Relaxed structures from a DFT study of these cases:
- tetrakis(ethylmethylamido)hafnium adsorbed on a full inhibitor layer of trimethoxy(propyl)silane (bound by Si(nPr)(OMe)3 + H* → SiC5H13O2* + CH4O; 2.5 per nm²) on amorphous HfO2 with 6.7 OH per nm²
- the reaction Hf(NEtMe)4 → HfC12H32N4(H)* (in which the surface's O-H bond parts, with what it took from the surface in brackets; Hf(NEtMe)4 = tetrakis(ethylmethylamido)hafnium) at a full inhibitor layer of trimethoxy(propyl)silane (bound by Si(nPr)(OMe)3 + H* → SiC5H13O2* + CH4O; 2.5 per nm²) on amorphous HfO2 with 6.7 OH per nm²
- the reaction [C5H13O2Si]* + Hf(NEtMe)4 → NEtMe* + [C5H13O2Si]Hf(NEtMe)3* (Hf(NEtMe)4 = tetrakis(ethylmethylamido)hafnium) at a full inhibitor layer of trimethoxy(propyl)silane (bound by Si(nPr)(OMe)3 + H* → SiC5H13O2* + CH4O; 2.5 per nm²) on amorphous HfO2 with 6.7 OH per nm²
- the reaction O-H* + Hf(NEtMe)4 → O-Hf(NEtMe)3* + HNEtMe (Hf(NEtMe)4 = tetrakis(ethylmethylamido)hafnium) at a full inhibitor layer of trimethoxy(propyl)silane (bound by Si(nPr)(OMe)3 + H* → SiC5H13O2* + CH4O; 2.5 per nm²) on amorphous HfO2 with 6.7 OH per nm²
- tetrakis(ethylmethylamido)hafnium adsorbed on a full inhibitor layer of trimethoxy(propyl)silane (bound by Si(nPr)(OMe)3 + H* → SiC5H13O2* + CH4O; 2.5 per nm²), less one molecule per cell, on amorphous HfO2 with 6.7 OH per nm²
- the reaction Hf(NEtMe)4 → HfC12H32N4(H)* (in which the surface's O-H bond parts, with what it took from the surface in brackets; Hf(NEtMe)4 = tetrakis(ethylmethylamido)hafnium) at a full inhibitor layer of trimethoxy(propyl)silane (bound by Si(nPr)(OMe)3 + H* → SiC5H13O2* + CH4O; 2.5 per nm²), less one molecule per cell, on amorphous HfO2 with 6.7 OH per nm²
- the reaction O-H* + Hf(NEtMe)4 → O-Hf(NEtMe)3* + HNEtMe (Hf(NEtMe)4 = tetrakis(ethylmethylamido)hafnium) at a full inhibitor layer of trimethoxy(propyl)silane (bound by Si(nPr)(OMe)3 + H* → SiC5H13O2* + CH4O; 2.5 per nm²), less one molecule per cell, on amorphous HfO2 with 6.7 OH per nm²
- the reaction O-[C5H13O2Si]* + Hf(NEtMe)4 → O-Hf(NEtMe)3* + [C5H13O2Si]NEtMe* (Hf(NEtMe)4 = tetrakis(ethylmethylamido)hafnium) at a full inhibitor layer of trimethoxy(propyl)silane (bound by Si(nPr)(OMe)3 + H* → SiC5H13O2* + CH4O; 2.5 per nm²), less one molecule per cell, on amorphous HfO2 with 6.7 OH per nm²

They can include metastable forms and reference structures, such as a clean host or a free molecule. Learned potentials proposed many of the starting structures, and made any amorphous part.

A slab (C10H38Hf28O67Si2), relaxed in r2SCAN+rVV10 with the first 49 atoms held:
145
Lattice="11.0452 0 0 -0.3012 10.8186 0 0 0 30" pbc="T T F"
H 3.936 6.808 6
O 4.147 7.473 6.655
H 0.503 1.544 7.021
H 2.618 3.776 7.005
O 1.034 0.885 7.479
O 1.971 3.436 7.627
H 6.892 8.544 7.691
O 1.544 9.102 7.87
O 9.528 8.735 8.066
Hf 3.057 7.979 8.209
H 4.377 10.627 8.22
O 2.018 6.307 8.3
O 4.565 9.685 8.312
O 6.901 8.257 8.61
Hf -0.088 9.996 8.559
O 10.165 4.413 8.75
Hf 2.333 1.742 8.914
O 4.261 1.958 8.916
Hf 1.026 4.792 8.981
H 6.879 6.044 8.958
O 9.872 0.572 9.287
O 6.962 5.309 9.578
O 7.571 2.533 9.751
Hf 8.725 8.243 9.782
O 1.72 0.124 9.932
Hf 5.617 9.168 10.042
O 1.548 3.061 10.13
Hf 8.717 4.309 10.109
O 3.958 7.954 10.117
Hf 5.618 2.347 10.356
O 9.403 6.454 10.389
O 10.53 9.066 10.431
O 5.564 0.263 10.567
Hf 8.797 1.012 10.78
O 7.66 9.826 10.836
O 0.983 5.385 10.872
O 5.046 4.194 10.951
O 6.887 7.56 10.973
O 9.74 2.813 11.216
Hf 6.206 5.764 11.69
O 1.466 8.172 11.661
Hf 0.733 10.249 11.7
Hf -0.152 6.857 11.828
Hf 0.517 3.438 11.92
O 7.726 4.499 11.956
O 4.279 2.079 12.061
O 6.846 1.814 12.203
Hf 3.387 7.977 12.179
O 5.192 9.052 12.168
O 9.962 0.164 12.264
O 0.985 1.476 12.343
O 4.174 6.116 12.329
Hf 5.163 0.309 12.647
O 10.292 5.03 12.587
O 2.81 10.176 12.559
Hf 4.009 4.004 12.739
Hf 7.383 8.69 12.748
O 9.411 8.104 12.765
O 2.084 3.841 13.173
O 6.787 6.863 13.479
O 6.679 10.454 13.497
Hf 7.467 3.129 13.632
O 5.745 4.225 13.6
O 0.462 9.913 13.724
O 0.388 6.862 13.894
Hf 10.794 1.07 13.995
O 8.857 1.729 14.246
O -0.072 3.154 14.245
O 3.018 8.113 14.239
O 4.408 0.281 14.536
Hf 10.201 5.145 14.569
Hf 10.158 8.602 14.718
Hf 2.276 10.098 14.719
O 8.277 4.67 14.821
H 5.751 4.95 14.825
O 7.972 8.785 14.825
O 3.179 5.173 14.995
Hf 7.92 0.135 15.137
O 1.571 1.221 15.1
O 6.574 1.876 15.154
Hf 1.867 3.326 15.19
O 3.874 2.838 15.423
Hf 7.383 6.749 15.441
Hf 1.913 6.803 15.355
O 9.644 10.529 15.401
O 9.447 6.858 15.568
O 5.816 5.403 15.744
O 0.721 5.059 15.833
O 0.966 8.588 15.847
Hf 4.979 1.31 16.203
O 6.227 7.982 16.594
O 3.103 10.468 16.665
O 6.26 10.642 16.673
Hf 4.196 4.708 16.757
H 6.138 9.653 16.792
H 5.555 7.536 17.124
O 2.958 6.492 17.154
O 2.344 3.666 17.303
O 5.192 2.981 17.527
H 0.092 10.056 17.484
H 1.679 4.287 17.624
H 9.855 5.414 17.616
H 8.226 3.354 17.739
O 7.845 5.937 17.716
H 3.154 7.197 17.792
H 9.535 7.072 18.147
C 9.194 6.039 18.215
H 10.134 1.194 18.26
H 5.738 3.142 18.309
O 5.21 5.615 18.331
Si 2.906 10.379 18.252
H 1.582 1.269 18.527
C 0.06 10.298 18.547
H 8.94 10.518 18.556
O 4.476 0.565 18.653
C 10.134 0.264 18.837
C 8.079 3.157 18.807
O 3.208 8.835 18.751
C 1.631 0.249 18.935
H 7.77 2.116 18.928
Si 6.696 5.548 18.896
H 7.571 8.401 19.119
H 0.037 9.335 19.073
H 9.024 3.295 19.338
H 9.24 5.71 19.257
O 7.066 3.995 19.359
H 5.854 8.363 19.36
H 3.97 2.199 19.83
H 10.049 0.527 19.896
C 4.593 1.302 19.865
C 6.805 8.195 19.874
H 1.69 0.37 20.025
H 5.634 1.599 19.993
C 3.127 8.435 20.116
H 3.361 7.371 20.167
C 6.899 6.728 20.321
H 2.122 8.602 20.516
H 4.302 0.687 20.722
H 3.854 8.976 20.729
H 6.864 10.216 20.665
H 7.839 6.559 20.857
H 6.103 6.51 21.045
C 6.948 9.186 21.021
H 7.919 9.081 21.514
H 6.178 9.025 21.781

A slab (C10H38Hf28O67Si2), relaxed in r2SCAN+rVV10 with the first 49 atoms held:
145
Lattice="11.0452 0 0 -0.3012 10.8186 0 0 0 30" pbc="T T F"
H 3.936 6.808 6
O 4.147 7.473 6.655
H 0.503 1.544 7.021
H 2.618 3.776 7.005
O 1.034 0.885 7.479
O 1.971 3.436 7.627
H 6.892 8.544 7.691
O 1.544 9.102 7.87
O 9.528 8.735 8.066
Hf 3.057 7.979 8.209
H 4.377 10.627 8.22
O 2.018 6.307 8.3
O 4.565 9.685 8.312
O 6.901 8.257 8.61
Hf -0.088 9.996 8.559
O 10.165 4.413 8.75
Hf 2.333 1.742 8.914
O 4.261 1.958 8.916
Hf 1.026 4.792 8.981
H 6.879 6.044 8.958
O 9.872 0.572 9.287
O 6.962 5.309 9.578
O 7.571 2.533 9.751
Hf 8.725 8.243 9.782
O 1.72 0.124 9.932
Hf 5.617 9.168 10.042
O 1.548 3.061 10.13
Hf 8.717 4.309 10.109
O 3.958 7.954 10.117
Hf 5.618 2.347 10.356
O 9.403 6.454 10.389
O 10.53 9.066 10.431
O 5.564 0.263 10.567
Hf 8.797 1.012 10.78
O 7.66 9.826 10.836
O 0.983 5.385 10.872
O 5.046 4.194 10.951
O 6.887 7.56 10.973
O 9.74 2.813 11.216
Hf 6.206 5.764 11.69
O 1.466 8.172 11.661
Hf 0.733 10.249 11.7
Hf -0.152 6.857 11.828
Hf 0.517 3.438 11.92
O 7.726 4.499 11.956
O 4.279 2.079 12.061
O 6.846 1.814 12.203
Hf 3.387 7.977 12.179
O 5.192 9.052 12.168
O 9.961 0.162 12.265
O 0.983 1.475 12.341
O 4.173 6.116 12.327
Hf 5.161 0.308 12.648
O 10.291 5.029 12.587
O 2.81 10.177 12.558
Hf 4.008 4.006 12.74
Hf 7.385 8.69 12.746
O 9.413 8.102 12.766
O 2.084 3.837 13.171
O 6.786 6.866 13.482
O 6.682 10.454 13.492
Hf 7.466 3.13 13.632
O 5.745 4.227 13.602
O 0.461 9.911 13.724
O 0.391 6.858 13.894
Hf 10.796 1.071 13.994
O 8.861 1.733 14.243
O -0.07 3.154 14.249
O 3.02 8.111 14.238
O 4.413 0.264 14.542
Hf 10.204 5.144 14.569
Hf 10.162 8.6 14.721
Hf 2.272 10.097 14.72
O 8.278 4.673 14.822
H 5.753 4.962 14.824
O 7.974 8.785 14.826
O 3.184 5.163 14.99
Hf 7.925 0.136 15.13
O 1.574 1.221 15.091
O 6.577 1.87 15.154
Hf 1.871 3.325 15.191
O 3.877 2.829 15.424
Hf 1.919 6.797 15.352
Hf 7.389 6.754 15.443
O 9.647 10.531 15.403
O 9.45 6.857 15.57
O 5.818 5.416 15.743
O 0.726 5.061 15.833
O 0.966 8.578 15.847
Hf 4.982 1.303 16.207
O 6.26 7.986 16.631
O 3.062 10.472 16.668
O 6.283 10.632 16.674
Hf 4.206 4.698 16.756
H 6.17 9.637 16.787
O 2.974 6.489 17.151
H 5.611 7.535 17.185
O 2.35 3.67 17.298
O 5.211 2.985 17.51
H 0.19 10.247 17.461
H 1.688 4.29 17.625
H 9.87 5.424 17.641
H 8.27 3.377 17.657
O 7.86 5.949 17.738
H 3.241 7.204 17.747
H 9.55 7.095 18.121
C 9.211 6.065 18.226
H 5.759 3.133 18.295
O 5.23 5.609 18.335
Si 3.011 10.33 18.26
O 4.576 0.563 18.538
H 10.276 1.22 18.621
C 0.176 10.283 18.552
H 9.061 10.527 18.616
C 8.14 3.156 18.722
H 1.741 1.202 18.801
H 7.887 2.099 18.831
O 3.436 8.813 18.75
Si 6.714 5.505 18.899
H 0.142 9.237 18.88
C 10.264 0.194 19.001
C 1.764 0.134 19.056
H 6.449 0.179 19.283
H 9.077 3.339 19.253
O 7.085 3.931 19.29
H 9.267 5.771 19.277
H 7.768 8.294 19.396
C 5.494 0.589 19.62
H 6.044 8.376 19.615
H 5.627 1.619 19.955
H 3.481 7.219 20.024
C 3.12 8.249 20.023
H 10.186 0.243 20.092
C 6.972 8.076 20.115
H 1.828 0.088 20.151
H 2.041 8.254 20.198
C 6.935 6.57 20.409
H 4.829 10.809 20.458
H 3.617 8.793 20.831
H 7.838 6.279 20.956
H 6.101 6.345 21.085
H 7.256 9.975 21.15
C 7.182 8.909 21.374
H 8.104 8.614 21.882
H 6.361 8.767 22.081

A slab (C22H70Hf29N4O67Si2), relaxed in r2SCAN+rVV10 with the first 49 atoms held:
194
Lattice="11.0452 0 0 -0.3012 10.8186 0 0 0 35" pbc="T T F"
H 3.936 6.808 6
O 4.147 7.473 6.655
H 0.503 1.544 7.021
H 2.618 3.776 7.005
O 1.034 0.885 7.479
O 1.971 3.436 7.627
H 6.892 8.544 7.691
O 1.544 9.102 7.869
O 9.528 8.735 8.066
Hf 3.057 7.979 8.209
H 4.377 10.627 8.22
O 2.018 6.307 8.3
O 4.565 9.685 8.311
O 6.901 8.257 8.61
Hf -0.088 9.996 8.559
O 10.165 4.413 8.75
Hf 2.333 1.742 8.914
O 4.261 1.958 8.916
Hf 1.026 4.792 8.981
H 6.879 6.044 8.958
O 9.872 0.572 9.287
O 6.962 5.309 9.578
O 7.571 2.533 9.751
Hf 8.725 8.243 9.782
O 1.72 0.124 9.932
Hf 5.617 9.168 10.042
O 1.548 3.061 10.13
Hf 8.717 4.309 10.109
O 3.958 7.954 10.117
Hf 5.618 2.347 10.356
O 9.403 6.454 10.389
O 10.53 9.066 10.431
O 5.564 0.263 10.567
Hf 8.797 1.012 10.78
O 7.66 9.826 10.836
O 0.983 5.385 10.872
O 5.046 4.194 10.951
O 6.887 7.56 10.973
O 9.74 2.813 11.216
Hf 6.206 5.764 11.69
O 1.466 8.172 11.661
Hf 0.733 10.249 11.7
Hf -0.152 6.857 11.828
Hf 0.517 3.438 11.92
O 7.726 4.499 11.956
O 4.279 2.079 12.061
O 6.846 1.814 12.203
Hf 3.387 7.977 12.179
O 5.192 9.052 12.168
O 9.946 0.157 12.27
O 0.971 1.469 12.331
O 4.168 6.106 12.341
O 10.301 5.025 12.586
O 2.823 10.169 12.579
Hf 5.144 0.311 12.672
Hf 4.017 4.018 12.694
O 9.414 8.086 12.763
Hf 7.381 8.692 12.751
O 2.113 3.789 13.202
O 6.756 6.851 13.45
O 6.654 10.447 13.515
Hf 7.426 3.11 13.657
O 5.666 4.137 13.688
O 0.46 9.89 13.72
O 0.426 6.82 13.896
Hf 10.769 1.055 13.997
O -0.086 3.143 14.226
O 3.038 8.076 14.227
O 8.832 1.728 14.285
O 4.338 0.435 14.555
Hf 10.212 5.147 14.573
O 8.26 4.706 14.724
Hf 10.178 8.571 14.721
Hf 2.264 10.125 14.733
O 7.985 8.773 14.813
O 1.549 1.186 15.059
H 5.723 4.866 15.101
Hf 7.896 0.122 15.155
O 6.529 1.87 15.181
Hf 1.848 3.343 15.171
O 3.214 4.968 15.197
Hf 7.337 6.732 15.402
Hf 2.003 6.767 15.381
O 9.635 10.51 15.402
O 9.442 6.832 15.541
O 0.768 4.999 15.845
O 0.987 8.519 15.838
O 5.88 5.341 15.964
O 3.498 2.706 16.222
O 5.963 8.036 16.227
Hf 4.971 1.288 16.34
H 5.154 7.609 16.539
H 6.027 9.545 16.6
H 7.807 3.508 16.652
O 3.099 10.391 16.671
O 6.217 10.557 16.655
O 3.254 6.653 17.037
Hf 4.201 4.611 17.158
H 9.22 4.357 17.315
H 8.903 8.302 17.344
C 8.422 3.645 17.538
O 5.492 2.938 17.583
H 0.04 3.478 17.635
H 0.098 10.672 17.559
O 7.829 6.583 17.705
H 3.368 7.337 17.723
H 8.868 2.696 17.835
H 1.386 2.393 18.004
H 0.035 7.09 17.954
H 6.301 3.19 18.056
C 8.304 7.867 18.142
H 0.334 9.055 18.13
H 10.775 1.854 18.269
C 0.399 2.72 18.349
H 1.317 5.925 18.28
Si 3.088 10.208 18.263
H 7.462 8.529 18.352
C 0.243 10.086 18.47
O 4.567 0.549 18.576
O 7.629 4.112 18.624
O 5.439 5.625 18.6
O 3.019 4.205 18.694
H 10.698 5.528 18.666
C 0.383 6.335 18.662
O 3.691 8.735 18.669
Si 7.01 5.633 18.832
H 9.142 10.203 18.876
H 8.941 7.754 19.016
C 1.526 10.553 19.168
H 5.917 10.367 19.34
H 1.747 0.807 19.362
C 10.099 10.252 19.405
C 5.607 0.429 19.548
H 6.228 1.322 19.488
N 0.512 3.237 19.692
H 9.709 4.249 19.72
H 10.455 0.398 19.902
H 8.977 1.881 19.951
C 0.586 6.927 20.043
H 1.08 7.909 19.952
C 3.857 8.271 20.01
H 3.259 7.368 20.16
H 4.91 8.038 20.157
H 10.1 9.487 20.188
H 1.591 10.089 20.161
H 5.997 3.602 20.377
C 10.305 3.576 20.35
H 4.735 5.339 20.352
Hf 2.162 4.231 20.473
H 8.72 6.045 20.452
C 7.626 6.103 20.536
H 10.651 7.147 20.506
H 5.178 0.36 20.551
H 4.511 2.74 20.615
H 7.443 8.271 20.632
H 3.55 9.025 20.743
C 9.374 2.448 20.794
N 1.355 6.081 20.938
H 2.986 1.333 21.07
C 5.163 3.49 21.073
N 4.411 4.777 21.146
H 10.546 4.165 21.246
H 7.375 5.25 21.181
H 8.518 2.881 21.322
C 7.257 7.398 21.264
H 9.88 1.757 21.472
H 6.188 7.408 21.483
H 1.365 1.103 21.696
C 2.36 1.516 21.954
H 6.106 1.972 22.248
N 2.255 2.945 22.157
H 1.793 7.704 22.229
H 4.106 6.509 22.264
C 1.373 6.682 22.254
C 5.679 2.965 22.399
C 4.556 5.525 22.396
H 9.104 7.608 22.377
C 8.029 7.558 22.568
H 5.597 5.665 22.704
H 0.357 6.774 22.674
H 6.469 3.595 22.813
H 2.616 10.448 22.849
H 1.969 6.106 22.961
C 2.917 0.691 23.116
H 4.873 2.884 23.127
H 7.74 8.467 23.1
H 0.425 2.625 23.194
C 1.344 3.237 23.248
H 1.026 4.283 23.234
H 4.025 5.011 23.198
H 7.855 6.707 23.233
H 3.937 0.978 23.371
H 2.301 0.796 24.011
H 1.785 3.062 24.241

A slab (C19H61Hf29N3O67Si2), relaxed in r2SCAN+rVV10 with the first 49 atoms held:
181
Lattice="11.0452 0 0 -0.3012 10.8186 0 0 0 35" pbc="T T F"
H 3.936 6.808 6
O 4.147 7.473 6.655
H 0.503 1.544 7.021
H 2.618 3.776 7.005
O 1.034 0.885 7.479
O 1.971 3.436 7.627
H 6.892 8.544 7.691
O 1.544 9.102 7.869
O 9.528 8.735 8.066
Hf 3.057 7.979 8.209
H 4.377 10.627 8.22
O 2.018 6.307 8.3
O 4.565 9.685 8.311
O 6.901 8.257 8.61
Hf -0.088 9.996 8.559
O 10.165 4.413 8.75
Hf 2.333 1.742 8.914
O 4.261 1.958 8.916
Hf 1.026 4.792 8.981
H 6.879 6.044 8.958
O 9.872 0.572 9.287
O 6.962 5.309 9.578
O 7.571 2.533 9.751
Hf 8.725 8.243 9.782
O 1.72 0.124 9.932
Hf 5.617 9.168 10.042
O 1.548 3.061 10.13
Hf 8.717 4.309 10.109
O 3.958 7.954 10.117
Hf 5.618 2.347 10.356
O 9.403 6.454 10.389
O 10.53 9.066 10.431
O 5.564 0.263 10.567
Hf 8.797 1.012 10.78
O 7.66 9.826 10.836
O 0.983 5.385 10.872
O 5.046 4.194 10.951
O 6.887 7.56 10.973
O 9.74 2.813 11.216
Hf 6.206 5.764 11.69
O 1.466 8.172 11.661
Hf 0.733 10.249 11.7
Hf -0.152 6.857 11.828
Hf 0.517 3.438 11.92
O 7.726 4.499 11.956
O 4.279 2.079 12.061
O 6.846 1.814 12.203
Hf 3.387 7.977 12.179
O 5.192 9.052 12.168
O 9.942 0.156 12.275
O 0.97 1.467 12.334
O 4.172 6.108 12.338
O 10.306 5.029 12.593
O 2.818 10.172 12.573
Hf 5.139 0.305 12.671
Hf 4.02 4.021 12.701
Hf 7.388 8.693 12.747
O 9.418 8.086 12.768
O 2.112 3.78 13.184
O 6.773 6.854 13.454
O 6.663 10.445 13.507
Hf 7.443 3.109 13.645
O 5.686 4.147 13.672
O 0.462 9.892 13.725
O 0.416 6.831 13.905
Hf 10.776 1.056 13.998
O -0.08 3.148 14.219
O 3.026 8.086 14.225
O 8.845 1.733 14.283
O 4.359 0.359 14.567
Hf 10.217 5.154 14.582
O 8.274 4.709 14.724
Hf 10.181 8.578 14.732
O 7.999 8.778 14.814
Hf 2.258 10.118 14.754
H 5.768 4.889 15.006
Hf 7.908 0.122 15.145
O 1.551 1.193 15.069
Hf 1.849 3.349 15.146
O 3.207 5.012 15.108
O 6.538 1.86 15.161
Hf 1.993 6.781 15.373
Hf 7.358 6.751 15.407
O 9.646 10.517 15.413
O 9.451 6.84 15.584
O 0.771 4.994 15.857
O 5.898 5.356 15.888
O 0.985 8.534 15.854
O 3.593 2.719 16.006
O 5.974 8.044 16.214
Hf 4.99 1.27 16.32
H 5.144 7.629 16.481
H 7.726 3.591 16.634
H 6.058 9.54 16.593
O 3.071 10.401 16.718
O 6.251 10.552 16.651
Hf 4.226 4.625 16.997
O 3.299 6.695 16.973
H 9.176 4.296 17.381
O 5.437 2.941 17.548
C 8.332 3.617 17.534
H 8.857 8.242 17.534
H 10.936 3.092 17.667
H 3.469 7.374 17.652
H 8.712 2.619 17.752
O 7.739 6.533 17.783
H 0.192 10.415 17.841
H 1.142 1.91 18.051
H 6.203 3.166 18.102
O 2.77 4.198 18.278
H 1.309 6.367 18.308
H 10.672 6.903 18.296
C 8.162 7.82 18.261
Si 3.184 10.18 18.303
H 10.505 1.518 18.356
C 0.195 2.33 18.401
H 7.303 8.488 18.364
O 4.634 0.559 18.529
H 0.539 8.847 18.478
H 0.01 5.229 18.638
O 5.333 5.523 18.553
O 7.557 4.038 18.651
O 3.86 8.722 18.65
C 0.343 6.258 18.803
C 0.409 9.89 18.774
Si 6.889 5.54 18.86
H 8.686 7.718 19.211
H 9.325 9.951 19.263
C 1.709 10.442 19.376
H 6.022 10.629 19.461
C 5.575 0.597 19.598
H 1.888 0.688 19.603
H 6.061 1.571 19.592
N 0.35 2.877 19.743
H 9.633 4.047 19.748
H 4.361 7.148 19.84
C 10.298 10.042 19.753
H 8.827 1.651 19.915
C 3.829 8.093 19.94
Hf 2.054 3.964 20.045
H 10.641 0.205 20.222
C 0.464 6.577 20.282
H 2.804 7.89 20.252
H 1.896 9.967 20.349
C 10.157 3.322 20.384
H 0.79 7.625 20.407
H 5.061 0.468 20.553
C 7.401 5.944 20.603
H 8.496 6.023 20.575
H 10.348 9.296 20.552
H 4.948 4.037 20.709
H 4.323 8.72 20.687
C 9.157 2.238 20.774
H 10.516 6.53 20.766
H 6.829 8.034 20.767
N 1.374 5.679 20.96
H 8.269 2.709 21.203
H 7.218 5.019 21.165
H 10.436 3.868 21.293
N 3.265 3.034 21.414
C 6.82 7.125 21.379
H 9.578 1.556 21.515
H 5.308 2.564 21.603
C 4.648 3.448 21.587
H 5.768 6.925 21.601
H 1.838 1.668 22.103
H 3.51 1.111 22.271
C 2.854 1.996 22.336
C 1.478 6.014 22.363
H 1.925 7.011 22.518
H 8.622 7.625 22.473
C 7.575 7.384 22.677
H 4.379 5.221 22.811
H 0.487 6.036 22.846
C 4.907 4.266 22.852
H 2.092 5.284 22.892
H 5.973 4.472 22.972
H 7.142 8.213 23.24
H 7.561 6.498 23.317
H 2.863 2.321 23.386
H 4.576 3.734 23.746

A slab (C10H38Hf28O67Si2), relaxed in r2SCAN+rVV10 with the first 49 atoms held:
145
Lattice="11.0452 0 0 -0.3012 10.8186 0 0 0 30" pbc="T T F"
H 3.936 6.808 6
O 4.147 7.473 6.655
H 0.503 1.544 7.021
H 2.618 3.776 7.005
O 1.034 0.885 7.479
O 1.971 3.436 7.627
H 6.892 8.544 7.691
O 1.544 9.102 7.87
O 9.528 8.735 8.066
Hf 3.057 7.979 8.209
H 4.377 10.627 8.22
O 2.018 6.307 8.3
O 4.565 9.685 8.312
O 6.901 8.257 8.61
Hf -0.088 9.996 8.559
O 10.165 4.413 8.75
Hf 2.333 1.742 8.914
O 4.261 1.958 8.916
Hf 1.026 4.792 8.981
H 6.879 6.044 8.958
O 9.872 0.572 9.287
O 6.962 5.309 9.578
O 7.571 2.533 9.751
Hf 8.725 8.243 9.782
O 1.72 0.124 9.932
Hf 5.617 9.168 10.042
O 1.548 3.061 10.13
Hf 8.717 4.309 10.109
O 3.958 7.954 10.117
Hf 5.618 2.347 10.356
O 9.403 6.454 10.389
O 10.53 9.066 10.431
O 5.564 0.263 10.567
Hf 8.797 1.012 10.78
O 7.66 9.826 10.836
O 0.983 5.385 10.872
O 5.046 4.194 10.951
O 6.887 7.56 10.973
O 9.74 2.813 11.216
Hf 6.206 5.764 11.69
O 1.466 8.172 11.661
Hf 0.733 10.249 11.7
Hf -0.152 6.857 11.828
Hf 0.517 3.438 11.92
O 7.726 4.499 11.956
O 4.279 2.079 12.061
O 6.846 1.814 12.203
Hf 3.387 7.977 12.179
O 5.192 9.052 12.168
O 9.965 0.166 12.261
O 0.987 1.478 12.345
O 4.174 6.116 12.33
Hf 5.166 0.309 12.648
O 10.292 5.03 12.587
O 2.812 10.174 12.554
Hf 4.005 4.003 12.728
Hf 7.385 8.685 12.749
O 9.412 8.101 12.77
O 2.083 3.844 13.179
O 6.791 6.862 13.479
O 6.683 10.45 13.497
Hf 7.457 3.126 13.639
O 5.734 4.222 13.6
O 0.46 9.912 13.724
O 0.39 6.857 13.897
Hf 10.792 1.072 13.994
O 8.856 1.732 14.25
O -0.074 3.157 14.248
O 3.011 8.111 14.238
O 4.402 0.285 14.533
Hf 10.201 5.141 14.569
Hf 10.156 8.602 14.724
Hf 2.274 10.097 14.713
O 8.27 4.68 14.814
H 5.712 5.007 14.792
O 7.963 8.775 14.835
O 3.173 5.177 15.014
Hf 7.911 0.139 15.139
O 1.565 1.227 15.107
O 6.566 1.854 15.136
Hf 1.864 3.339 15.198
O 3.866 2.839 15.444
Hf 7.398 6.745 15.447
Hf 1.905 6.808 15.36
O 9.635 10.528 15.385
O 9.459 6.855 15.586
O 5.774 5.472 15.703
O 0.721 5.057 15.837
O 0.952 8.584 15.853
Hf 4.963 1.313 16.21
O 3.086 10.416 16.647
O 6.303 7.947 16.7
O 6.245 10.631 16.683
Hf 4.221 4.705 16.757
H 6.146 9.642 16.797
O 2.953 6.494 17.165
H 5.597 7.475 17.157
O 2.37 3.671 17.318
O 5.35 3.039 17.432
H 9.873 5.868 17.527
H -0.154 9.963 17.5
H 9.231 4.204 17.622
H 1.711 4.286 17.661
O 7.821 5.731 17.673
H 9.917 1.273 17.769
H 3.023 7.073 17.928
H 1.323 1.382 17.958
C 9.13 5.229 17.994
H 5.945 3.151 18.19
Si 2.71 10.566 18.204
O 5.215 5.646 18.341
H 8.698 10.722 18.411
C 9.904 0.502 18.547
O 4.255 0.843 18.481
C -0.179 10.474 18.463
C 1.385 0.509 18.62
H 5.021 9.136 18.74
Si 6.695 5.549 18.916
H 7.237 8.544 19.03
H 9.294 5.233 19.076
O 2.963 9.242 19.132
H -0.196 9.693 19.231
H 8.78 7.833 19.394
H 9.832 1.008 19.515
O 6.861 4.003 19.505
H 4.292 7.703 19.484
C 4.277 8.794 19.464
H 1.444 0.915 19.639
C 4.511 1.477 19.728
H 4.14 2.502 19.709
H 8.611 2.944 19.814
C 7.804 8.067 19.834
H 5.588 1.485 19.902
C 7.114 6.766 20.266
C 7.817 3.438 20.38
H 4.026 0.923 20.538
H 4.555 9.165 20.454
H 8.501 9.94 20.697
H 6.174 6.999 20.781
H 7.321 2.694 21.007
H 8.266 4.19 21.034
H 7.734 6.276 21.027
C 7.984 9.029 21.001
H 7.016 9.316 21.42
H 8.563 8.566 21.805
